Relaxed structures from a DFT study of anatase TiO2 with 2 Y for Ti and 1 W for Ti in 8 formula units; lowest arrangement found, stress-free

They can include metastable forms, forms that only their symmetry keeps from distorting, and reference structures, such as a clean host or a free molecule. Many lattices were held, and may come from another functional. Learned potentials proposed many of the starting structures, and made any amorphous part.

A crystal, started in the anatase structure (16 O, 5 Ti, 1 W and 2 Y atoms), relaxed in PBEsol with the lattice free:
24
Lattice="3.617 3.7155 -0.357 3.8204 -3.919 0.3715 -0.0152 0.9054 -10.5541" pbc="T T T"
O 3.657 2.983 -10.407
O 3.757 -0.835 -9.974
O 3.96 1.323 -8.74
W 3.636 3.151 -8.506
O 3.496 -2.724 -8.336
Y 3.736 -0.603 -7.542
O 1.537 -0.133 -7.255
O 5.932 -1.02 -7.179
O 3.995 1.087 -5.974
O 3.49 -1.943 -5.667
Y 1.832 1.588 -5.431
Ti 5.544 1.508 -5.072
O 5.885 -0.258 -4.45
O 1.63 -0.333 -4.428
O 5.461 1.686 -3.081
O 1.85 1.805 -3.114
Ti 5.59 -0.122 -2.583
Ti 1.834 0.035 -2.605
O 3.622 3.797 -2.417
O 3.7 -0.164 -2.105
O 5.571 0.051 -0.545
O 1.861 0.162 -0.446
Ti 3.73 -0.022 -0.166
Ti 3.816 -3.587 0.211

A crystal, started in the anatase structure (16 O, 5 Ti, 1 W and 2 Y atoms), relaxed in r2SCAN+rVV10 with the lattice free:
24
Lattice="3.618 3.7224 -0.3586 3.8246 -3.929 0.3756 -0.0188 0.9157 -10.5496" pbc="T T T"
O 3.657 2.992 -10.414
O 3.753 -0.835 -9.973
O 3.967 1.332 -8.739
W 3.636 3.159 -8.515
O 3.492 -2.731 -8.328
Y 3.737 -0.6 -7.539
O 1.529 -0.126 -7.261
O 5.942 -1.026 -7.184
O 3.999 1.097 -5.97
O 3.484 -1.942 -5.656
Y 1.831 1.597 -5.433
Ti 5.542 1.518 -5.06
O 1.622 -0.327 -4.42
O 5.886 -0.253 -4.445
O 5.452 1.693 -3.069
O 1.871 1.814 -3.101
Ti 5.596 -0.122 -2.578
Ti 1.837 0.041 -2.599
O 3.625 3.83 -2.42
O 3.703 -0.174 -2.105
O 5.575 0.039 -0.539
O 1.862 0.16 -0.436
Ti 3.732 -0.031 -0.165
Ti 3.817 -3.598 0.215

A crystal, started in the anatase structure (16 O, 5 Ti, 1 W and 2 Y atoms), relaxed in LDA with the lattice free:
24
Lattice="3.5923 3.6765 -0.352 3.7896 -3.8739 0.3596 -0.0053 0.8809 -10.4649" pbc="T T T"
O 3.629 2.951 -10.314
O 3.747 -0.818 -9.89
O 3.966 1.313 -8.668
W 3.619 3.121 -8.413
O 3.452 -2.693 -8.279
Y 3.717 -0.596 -7.491
O 1.543 -0.108 -7.187
O 5.891 -1.021 -7.107
O 3.978 1.071 -5.934
O 3.476 -1.93 -5.642
Y 1.828 1.568 -5.393
Ti 5.517 1.484 -5.037
O 1.638 -0.337 -4.406
O 5.888 -0.257 -4.415
O 5.41 1.666 -3.063
O 1.791 1.776 -3.088
Ti 5.549 -0.198 -2.561
Ti 1.813 -0.048 -2.577
O 3.594 3.716 -2.391
O 3.666 -0.157 -2.092
O 5.528 0.085 -0.556
O 1.844 0.167 -0.444
Ti 3.7 0.014 -0.17
Ti 3.779 -3.53 0.202
